Relaxed structures: amorphous Si55Mg40Ba5 oxide

A learned potential made each cell by melting and quenching, and DFT then relaxed it at 0 K.

A cell of the glass, with its volume free (Ba2Mg16O62Si22), relaxed in r2SCAN+rVV10:
102
Lattice="11.2071 0 0 0 11.2071 0 0 0 11.2071" pbc="T T T"
O 8.356 3.737 0.108
O 3.477 5.632 0.453
O 1.578 8.943 0.529
O 7.292 8.375 0.673
O 4.137 9.73 0.67
O 4.914 1.083 0.777
O 9.593 10.854 1.243
O 9.849 2.283 1.411
O 8.9 6.286 1.447
Mg 5.823 10.426 1.415
O 4.59 3.527 1.48
Si 2.881 9.187 1.5
Si 3.361 4.756 1.81
Ba 0.386 6.684 1.845
O 0.715 0.842 1.913
Si 7.867 7.421 1.866
Mg 8.992 4.329 1.979
Si 10.289 0.804 2.055
Si 4.585 1.938 2.073
O 1.974 4.166 2.236
Mg 5.947 4.959 2.315
O 3.118 7.852 2.337
O 6.536 6.733 2.533
O 3.106 1.697 2.645
O 2.514 10.304 2.662
Si 1.911 0.539 2.939
O 4.192 5.502 2.981
O 5.809 1.775 3.103
O 7.359 3.905 3.059
Mg 4.875 7.658 3.114
O 8.457 8.37 3.11
O 6.092 9.557 3.154
O 10.052 4.982 3.52
O 9.997 0.828 3.651
Mg 2.036 3.037 3.948
Si 6.773 2.725 4.014
Si 7.429 9.277 4.036
O 1.212 5.874 4.328
O 1.57 0.953 4.442
O 7.926 1.922 4.726
Si 11.2 4.875 4.662
Mg 3.124 5.878 4.704
O 8.187 10.517 4.741
Si 9.001 0.716 4.92
O 0.422 3.352 4.947
O 5.899 3.55 5.121
O 4.602 7.209 5.051
O 3.298 3.965 5.188
Ba 8.001 5.779 5.265
O 6.987 8.245 5.256
O 4.216 1.467 5.379
Si 4.452 2.981 5.75
Mg 2.753 0.36 5.874
O 10.396 5.366 6.045
Si 5.606 7.919 6.094
O 9.73 1.02 6.344
Mg 0.323 2.037 6.406
O 2.464 9.797 6.581
O 5.115 9.314 6.747
O 1.129 6.714 7.101
O 6.103 6.843 7.24
Si 10.753 6.368 7.281
O 1.775 1.105 7.403
O 4.53 3.139 7.386
O 9.67 7.507 7.391
Si 3.669 9.282 7.505
O 6.781 1.517 7.55
O 3.493 7.651 7.751
Mg 8.63 1.626 8.004
O 0.664 3.354 7.957
Si 5.605 2.218 8.329
O 9.153 3.52 8.325
Si 2.066 7.177 8.322
Mg 1.559 10.611 8.344
Mg 2.577 2.617 8.381
Si 10.665 3.936 8.824
O 10.63 5.589 8.751
Si 6.139 6.783 8.894
O 3.494 10.085 8.875
O 1.389 8.448 9.046
O 4.499 1.362 9.196
O 7.594 6.208 9.303
Mg 9.289 7.437 9.347
O 2.275 5.997 9.383
O 6.174 3.245 9.474
O 4.94 5.845 9.48
O 6.012 8.274 9.521
Mg 7.75 4.301 9.561
O 8.517 9.253 9.691
O 3.317 3.685 9.932
O 0.225 10.423 9.899
O 9.152 1.371 10.036
Si 3.536 5.265 10.063
Mg 4.589 10.86 10.224
O 10.781 3.456 10.397
Si 0.605 8.931 10.418
Si 7.1 9.12 10.416
Mg 9.568 10.72 10.533
Mg 4.789 2.629 10.696
O 10.664 7.876 10.735
O 6.464 10.541 10.77
Si 9.498 2.615 11.023

A cell of the glass, with its volume free (Ba2Mg16O62Si22), relaxed in r2SCAN+rVV10:
102
Lattice="11.0751 0 0 0 11.0751 0 0 0 11.0751" pbc="T T T"
Si 1.338 7.063 0.047
Si 6.86 0.917 0.115
Si 5.461 3.669 0.247
O 2.593 10.956 0.387
O 5.637 11.011 0.381
O 1.882 5.639 0.53
Si 1.145 0.572 0.57
O 6.516 2.482 0.648
O 8.301 6.547 0.668
Mg 3.852 5.962 0.949
O 8.183 0.656 1.014
Si 9.848 6.975 1.141
O 1.72 8.039 1.243
O 1.202 2.061 1.256
O 4.464 4.077 1.41
O 0.323 10.657 1.53
Mg 9.527 10.501 1.747
O 5.3 6.958 2.022
O 9.636 8.363 1.964
Mg 2.343 9.681 1.98
Mg 8.088 2.378 2.068
O 10.363 5.847 2.115
Mg 6.949 6.117 2.234
O 9.95 2.868 2.472
Mg 1.298 5.878 2.524
Si 0.489 2.655 2.584
O 7.521 4.345 2.911
O 3.225 6.017 3.038
O 1.281 3.982 3.056
O 3.752 8.703 3.232
Ba 5.9 10.635 3.231
Mg 3.488 3.966 3.279
Mg 9.485 4.583 3.284
Si 4.35 7.186 3.326
O 8.454 10.008 3.307
O 2.904 11.064 3.354
O 6.752 1.981 3.482
Si 8.861 8.48 3.465
O 7.791 7.277 3.563
O 0.684 1.561 3.817
Si 6.634 3.475 4.071
Si 2.198 1.103 4.273
O 0.743 6.72 4.265
O 5.191 4.093 4.403
O 3.027 2.439 4.519
O 5.148 6.99 4.76
O 9.844 8.157 4.765
Mg 3.143 9.746 4.87
O 10.036 5.108 5.005
Si 10.363 6.641 5.318
O 7.577 3.618 5.416
Mg 7.028 7.205 5.446
Si 1.776 6.768 5.534
O 1.963 0.176 5.651
O 2.623 5.429 5.728
O 2.537 8.14 5.689
O 7.473 9.296 5.704
O 4.849 9.728 5.863
Ba 0.938 3.517 5.976
Mg 4.346 4.543 6.202
O 10.43 10.853 6.199
Mg 4.286 7.789 6.381
Mg 9.283 9.405 6.403
O 8.706 6.657 6.453
O 0.411 6.876 6.582
Si 6.211 9.457 6.695
Si 0.797 10.977 6.84
Si 7.188 3.622 6.982
O 6.479 2.181 7.292
O 6.143 4.83 7.276
O 6.119 7.908 7.263
O 3.567 3.289 7.45
O 0.868 1.376 7.631
O 8.577 3.629 7.849
O 1.264 9.816 7.798
O 6.495 10.607 7.788
O 3.8 6.733 7.887
Si 9.018 6.819 8.038
Mg 0.557 8.15 8.241
O 9.626 8.296 8.175
Si 6.199 1.002 8.341
O 10.101 5.652 8.472
Mg 5.684 6.333 8.525
O 4.604 1.108 8.817
Si 3.794 2.609 8.845
Si 9.674 4.145 8.915
O 10.983 3.241 9.027
Si 0.866 1.911 9.148
O 7.74 6.409 9.122
O 3.975 9.084 9.23
Si 3.547 7.56 9.275
O 7.182 1.156 9.615
O 2.374 2.314 9.581
O 1.875 7.458 9.603
O 4.769 3.414 9.888
O 0.339 0.846 10.226
O 4.451 6.659 10.28
Mg 4.079 10.655 10.267
O 8.929 4.331 10.364
Si 7.872 5.542 10.53
O 10.754 7.157 10.893
O 6.469 4.978 11.048

A cell of the glass, with its volume free (Ba2Mg16O62Si22), relaxed in r2SCAN+rVV10:
102
Lattice="10.8188 0 0 0 10.8188 0 0 0 10.8188" pbc="T T T"
O 5.157 1.001 0.006
O 8.386 0.22 0.069
Mg 8.505 7.707 0.082
O 2.47 2.31 0.176
O 6.415 8.763 0.728
O 4.534 6.881 0.816
O 0.5 4.284 0.97
O 3.724 4.439 1.016
Si 9.999 5.204 1.02
O 8.697 4.224 1.091
O 9.544 8.886 1.224
Si 8.848 10.341 1.43
Si 3.026 3.057 1.488
Si 5.385 1.194 1.584
O 6.789 1.948 1.687
Si 3.969 5.806 1.853
Ba 1.967 10.52 2.012
O 4.135 2.048 2.241
O 9.996 0.38 2.291
Si 6.213 9.298 2.286
O 5.14 10.565 2.327
O 10.141 5.999 2.475
O 2.555 6.352 2.459
O 7.648 10.067 2.517
Mg 8.079 3.033 2.631
O 2.15 3.253 2.827
Mg 10.193 7.941 2.793
Mg 0.8 4.621 3.018
O 4.803 5.403 3.175
O 5.739 8.121 3.193
O 1.178 8.398 3.278
O 7.301 4.6 3.476
Si 2.189 7.26 3.785
Si 9.785 0.685 3.918
Mg 8.808 5.706 3.923
O 8.642 1.77 4.085
Mg 3.519 2.769 4.185
Si 5.868 4.716 4.178
O 8.784 7.661 4.163
O 10.146 4.038 4.262
O 0.531 0.952 4.405
O 5.336 3.297 4.714
O 1.349 6.081 4.65
O 9.447 10.122 4.701
O 3.359 7.75 4.752
Mg 5.352 8.13 5.079
Si 8.381 8.934 5.085
O 3.034 1.162 5.275
O 6.885 9.429 5.258
O 6.11 5.858 5.442
O 2.637 3.918 5.547
Si 1.588 0.494 5.584
Si 9.856 4.02 5.837
O 8.557 5.058 5.9
O 1.499 9.75 5.94
Si 1.723 5.155 5.964
Ba 6.716 1.219 6.093
O 0.302 4.692 6.59
Mg 2.827 8.268 6.587
O 8.947 8.612 6.607
O 9.396 2.731 6.727
Si 7.144 5.4 6.65
Mg 2.92 2.554 6.919
O 4.666 8.733 6.911
O 1.221 1.357 6.98
O 2.499 6.065 7.107
Mg 0.081 8.99 7.152
O 6.512 4.084 7.344
O 7.513 6.611 7.636
Si 8.776 7.618 7.925
O 10.329 7.212 8.036
O 4.584 2.367 8.066
O 10.216 10.571 8.141
O 1.759 8.587 8.272
Si 5.187 9.287 8.341
O 6.406 10.311 8.274
Si 0.477 0.893 8.379
Si 9.178 2.779 8.386
O 2.237 3.661 8.374
Si 5.412 3.712 8.533
Si 2.819 5.175 8.526
O 8.056 1.648 8.648
O 4.442 5.032 8.624
O 10.661 2.244 9.048
O 8.959 4.223 8.957
O 3.856 10.109 9.027
Mg 8.301 10.456 8.965
O 8.395 8.522 9.186
O 1.721 0.361 9.304
O 5.265 7.987 9.333
Si 2.325 9.595 9.397
Mg 3.716 1.345 9.629
O 1.977 5.759 9.737
Mg 0.673 7.163 9.654
O 6.232 3.476 9.887
Mg 1.167 3.662 10.067
Mg 7.675 4.719 10.307
Mg 7.02 1.689 10.415
O 6.998 6.45 10.704
O 9.939 6.376 10.726
Si 5.762 7.464 10.769
O 1.921 8.996 10.807

A cell of the glass, with its volume free (Ba2Mg16O62Si22), relaxed in r2SCAN+rVV10:
102
Lattice="10.8445 0 0 0 10.8445 0 0 0 10.8445" pbc="T T T"
Mg 1.719 4.501 0.14
O 2.282 1.211 0.196
O 6.11 5.102 0.189
Si 10.37 9.203 0.152
O 0.254 2.796 0.347
O 0.27 5.733 0.438
Mg 5.863 3.02 0.495
O 7.197 0.578 0.643
Mg 2.502 10.111 0.819
Si 9.608 2.832 1.029
O 5.864 9.346 1.439
O 4.743 6.731 1.492
O 10.327 9.113 1.819
O 9.473 1.475 1.939
O 4.44 2.261 2.024
Si 6.846 10.532 1.986
Mg 2.46 2.01 2.122
O 9.576 4.051 2.06
Mg 6.162 5.329 2.128
O 1.997 4.006 2.18
O 6.746 3.253 2.33
Mg 0.204 5.271 2.364
O 3.133 8.727 2.436
Si 3.813 7.268 2.667
O 2.487 0.19 2.757
O 7.993 9.692 2.802
O 2.492 6.344 2.997
O 6.368 0.764 3.11
Si 5.66 2.272 3.073
Si 9.542 9.426 3.152
Si 2.945 4.773 3.255
O 4.538 4.776 3.252
Si 9.988 1.544 3.494
Mg 8.26 4.023 3.491
O 0.659 2.039 3.645
O 7.221 5.58 3.708
Si 3.102 9.87 3.662
O 4.745 7.406 4.04
O 10 10.774 4.008
O 10.462 5.583 4.185
O 4.661 9.924 4.191
O 9.955 8.303 4.29
O 8.968 2.377 4.446
O 5.505 2.666 4.677
Mg 5.65 5.634 4.708
Mg 1.561 0.758 4.814
O 2.485 4.378 4.785
O 2.125 9.641 4.949
Si 10.101 6.837 5.078
Si 5.199 8.653 5.055
O 3.259 1.46 5.169
O 6.806 8.486 5.249
Ba 7.604 0.447 5.904
Si 4.471 2.124 5.905
O 8.74 6.651 5.931
O 4.397 5.834 6.141
Mg 10.606 9.387 6.107
Ba 0.039 3.47 6.166
Si 3.214 4.781 6.198
O 0.448 7.21 6.188
O 0.432 0.85 6.434
Si 7.782 7.88 6.498
O 4.58 8.736 6.514
O 3.856 3.411 6.842
O 8.756 9.14 6.759
O 5.476 1.399 6.923
Mg 2.789 9.36 6.996
O 1.942 5.202 7.133
Si 1.353 6.722 7.529
O 6.825 7.186 7.585
Mg 4.69 7.144 7.72
O 0.835 9.529 7.654
Si 1.079 0.264 7.845
O 2.669 7.556 7.799
O 2.709 0.367 7.969
Mg 6.368 2.222 8.438
O 7.416 3.86 8.431
O 10.119 3.47 8.462
O 0.322 6.441 8.727
O 7.716 0.9 8.786
O 4.96 5.585 8.898
Mg 6.935 5.724 8.925
O 0.409 1.042 9.104
Mg 3.825 3.959 9.072
Si 8.822 3.839 9.239
O 2.05 3.221 9.456
Mg 3.76 0.897 9.561
O 4.956 2.448 9.718
O 8.898 5.478 9.705
O 6.761 9.532 9.813
Si 7.807 10.778 10.045
Si 1.206 2.011 10.1
Si 10.256 6.369 10.07
O 5.087 7.651 10.126
O 9.69 7.811 10.473
O 4.153 10.089 10.495
O 9.295 10.309 10.471
Si 4.783 6.051 10.593
O 8.534 3.005 10.664
O 3.391 5.249 10.716
Si 5.44 9.147 10.686
O 1.046 9.414 10.684

A cell of the glass, with its volume free (Ba2Mg16O62Si22), relaxed in r2SCAN+rVV10:
102
Lattice="10.9852 0 0 0 10.9852 0 0 0 10.9852" pbc="T T T"
O 4.091 1.27 0.035
O 9.489 9.352 0.039
Mg 9.746 3.069 0.137
O 8.555 6.942 0.071
O 5.162 3.624 0.229
Mg 10.744 10.929 0.224
O 0.106 4.623 0.316
Si 9.956 7.817 0.276
O 9.216 1.154 0.382
Mg 3.638 5.009 0.537
O 6.636 1.504 0.581
O 8.31 4.36 0.615
O 5.771 9.432 0.654
Si 5.119 2.165 0.947
O 2.334 3.542 1.046
Mg 1.724 8.141 1.103
Si 7.987 1.221 1.414
O 1.1 10.225 1.364
Si 0.918 4.068 1.621
O 10.794 7.539 1.609
Mg 6.668 4.764 1.735
O 2.723 6.574 1.676
O 3.598 10.158 1.711
O 10.865 2.769 1.906
Si 4.962 9.334 2.04
O 4.901 5.377 2.067
O 7.866 10.71 2.083
O 5.007 2.21 2.532
O 8.35 2.328 2.546
Si 2.166 10.394 2.539
Si 3.944 6.494 2.727
O 4.769 7.919 2.736
O 0.903 4.875 3.017
Si 9.914 2.261 3.14
Mg 10.832 6.506 3.215
O 2.071 8.886 3.249
O 7.245 5.855 3.307
O 5.59 10.295 3.252
Si 7.212 10.165 3.49
O 2.382 0.539 3.629
O 10.307 0.815 3.583
O 7.624 8.623 3.577
Mg 4.268 1.006 3.81
Si 7.827 7.073 4.149
O 3.576 6.026 4.226
O 9.88 3.32 4.396
O 9.398 6.922 4.438
O 7.495 0.154 4.743
Mg 1.907 5.216 4.758
O 1.008 7.04 4.79
Si 1.561 8.586 4.755
Ba 5.48 4.663 5.134
O 0.254 9.478 5.137
Mg 10.955 0.386 5.298
O 5.201 1.554 5.415
O 7.517 2.722 5.494
O 7.05 7.109 5.624
Si 6.738 1.277 5.663
Si 9.131 2.881 5.764
Mg 10.389 7.796 5.898
O 2.701 8.893 5.872
O 2.132 3.887 6.189
O 9.648 1.491 6.383
O 9.278 4.118 6.823
Si 7.381 8.017 6.944
O 6.529 9.407 6.891
O 8.961 8.266 7.137
O 6.998 0.914 7.27
O 1.196 1.603 7.371
O 0.716 8.056 7.447
Si 2.183 8.735 7.421
Si 1.79 3.178 7.574
O 5.326 5.086 7.673
O 3.284 7.789 8.129
Si 6.471 10.497 8.102
Mg 8.977 0.855 8.229
O 2.128 10.218 8.15
Si 9.867 3.941 8.318
O 0.519 4.081 8.297
O 6.831 7.284 8.26
O 10.551 10.692 8.439
Si 1.039 0.398 8.503
Mg 10.242 8.746 8.579
Ba 5.397 2.692 8.769
O 2.863 3.023 8.765
Si 5.901 6.073 8.774
O 5.101 10.745 8.839
O 9.346 2.645 9.101
O 7.74 10.399 9.115
O 9.495 5.25 9.244
O 6.932 5.2 9.694
Si 3.37 7.287 9.676
Mg 0.648 5.685 9.752
O 4.9 6.721 9.888
O 1.125 0.961 10.026
O 2.519 5.956 10.004
O 10.935 7.52 10.004
Si 8.338 5.455 10.425
Mg 4.166 10.277 10.518
Mg 2.476 2.26 10.556
O 3.035 8.573 10.596
Mg 7.568 9.745 10.967

A cell of the glass, with its volume free (Ba2Mg16O62Si22), relaxed in r2SCAN+rVV10:
102
Lattice="11.0554 0 0 0 11.0554 0 0 0 11.0554" pbc="T T T"
O 4.747 10.384 0.058
Si 5.064 0.89 0.291
O 5.921 4.309 0.3
O 6.839 7.948 0.347
O 9.134 0.305 0.62
O 3.671 5.156 0.679
O 8.693 5.824 0.734
Si 2.671 6.451 0.702
O 9.449 8.313 0.79
O 8.52 2.904 0.937
O 6.562 1.058 0.975
O 0.659 0.998 1.111
Si 8.221 7.333 1.13
O 3.35 7.852 1.053
Mg 5.095 8.804 1.124
Si 8.106 1.386 1.328
O 3.952 1.512 1.345
Si 5.023 4.762 1.509
Mg 9.445 4.358 1.808
O 1.555 6.029 1.818
O 0.703 9.603 2.176
Si 0.974 0.12 2.476
O 4.813 3.557 2.545
Mg 2.608 8.998 2.531
O 5.282 5.965 2.6
Mg 10.24 8.577 2.555
O 7.79 7.536 2.665
Si 3.897 2.237 2.783
O 8.401 1.224 2.92
O 4.619 9.091 3.008
O 2.481 11.037 3.029
O 2.42 2.87 3.235
O 10.087 3.308 3.239
Si 1.069 6.394 3.313
O 10.548 6.709 3.253
O 10.974 0.73 3.582
Si 9.73 1.819 3.668
O 1.98 7.589 3.928
O 4.607 1.542 4.06
Si 4.869 5.574 4.159
Si 8.072 8.101 4.191
O 9.312 9.112 4.162
O 0.97 5.038 4.293
O 3.4 4.977 4.448
Si 2.171 3.918 4.469
Si 5.127 8.631 4.464
Mg 3.55 0.016 4.645
O 6.694 8.839 4.639
O 5.881 4.539 4.822
O 4.725 7.057 4.876
Mg 10.13 5.774 5.053
O 8.304 6.749 5.058
O 9.356 1.669 5.253
Mg 5.497 2.646 5.437
O 4.139 9.383 5.522
Mg 7.436 5.071 5.729
Mg 2.826 7.863 5.685
O 1.982 3.165 5.871
O 9.221 4.271 5.885
O 2.276 0.493 5.961
Ba 10.689 10.394 6.091
Si 8.81 2.782 6.32
O 7.193 2.796 6.468
O 10.442 6.994 6.561
Si 2.596 1.878 6.745
O 4.229 2.085 6.893
O 8.197 9.302 6.936
O 1.551 8.464 7.016
Mg 8.509 7.412 7.062
O 6.972 6.15 7.196
O 6.305 0.266 7.556
Si 0.596 7.283 7.609
O 9.602 2.242 7.654
O 1.59 5.964 7.776
Si 7.4 10.239 7.959
O 1.864 1.643 8.159
Mg 6.004 2.146 8.195
Ba 3.8 10.567 8.473
O 5.591 4.147 8.561
Si 6.585 5.412 8.568
O 8.745 10.952 8.723
Si 9.004 1.497 8.979
O 10.924 7.475 9.035
O 6.497 9.3 9.044
Mg 0.811 2.822 9.195
O 8.005 4.962 9.231
Si 1.544 5.306 9.283
O 8.438 7.641 9.308
O 7.638 2.139 9.435
O 2.474 4.003 9.424
O 5.882 6.678 9.414
O 0.054 4.683 9.593
Mg 9.598 5.958 9.735
Si 6.9 7.894 9.729
O 4.862 1.749 9.968
O 10.358 1.702 9.951
Mg 4.308 3.724 9.985
Mg 9.999 8.828 10.032
O 0.118 10.279 10.227
O 2.004 6.484 10.306
Mg 7.512 3.689 10.57
Si 10.651 0.456 11.045
